Relaxed crystal structures

Ti3NbAu2C2 (P3m1), relaxed in r2SCAN:
{"group": "P3m1", "cell": {"a": 3.085, "c": 13.699}, "sites": [["Ti", "1a", 0, 0, 0], ["Ti", "1a", 0, 0, 0.3249], ["Ti", "1b", "1/3", "2/3", 0.4939], ["Nb", "1b", "1/3", "2/3", 0.8257], ["Au", "1a", 0, 0, 0.6554], ["Au", "1b", "1/3", "2/3", 0.1622], ["C", "1c", "2/3", "1/3", 0.4094], ["C", "1c", "2/3", "1/3", 0.9172]]}

Ti6PdGe (Pm-3), relaxed in r2SCAN:
{"group": "Pm-3", "cell": {"a": 5.038}, "sites": [["Ti", "6f", 0.2462, 0, 0.5], ["Pd", "1a", 0, 0, 0], ["Ge", "1b", 0.5, 0.5, 0.5]]}

Ti2Zn2In (I4/mmm), relaxed in r2SCAN:
{"group": "I4/mmm", "cell": {"a": 2.919, "c": 19.517}, "sites": [["In", "2a", 0, 0, 0], ["Ti", "4e", 0, 0, 0.3857], ["Zn", "4e", 0, 0, 0.2088]]}
